Relaxed surfaces of TiBaF6 (Fm-3m)

Miller indices refer to the conventional cell with roughly a = 8.9 Å. A slab's termination, or an adsorbate's site, needn't be the most stable one. Unless it was free, the lattice is the bulk crystal's, which may come from another functional.

A (100) slab (3 Ba, 18 F and 3 Ti atoms), relaxed in r2SCAN+rVV10+U:
24
Lattice="6.3016 0 0 0 6.3016 0 0 0 28.4582" pbc="T T F"
F 0 0 7.95
Ti 0 0 9.744
F 1.339 1.339 9.797
F 4.963 1.339 9.797
F 1.339 4.963 9.797
F 4.963 4.963 9.797
Ba 3.151 3.151 9.851
F 0 0 11.653
F 3.151 3.151 12.35
Ba 0 0 14.229
F 1.83 1.83 14.229
F 4.471 1.83 14.229
Ti 3.151 3.151 14.229
F 1.83 4.471 14.229
F 4.471 4.471 14.229
F 3.151 3.151 16.108
F 0 0 16.806
Ba 3.151 3.151 18.608
Ti 0 0 18.715
F 1.339 1.339 18.662
F 4.963 1.339 18.662
F 1.339 4.963 18.662
F 4.963 4.963 18.662
F 0 0 20.508
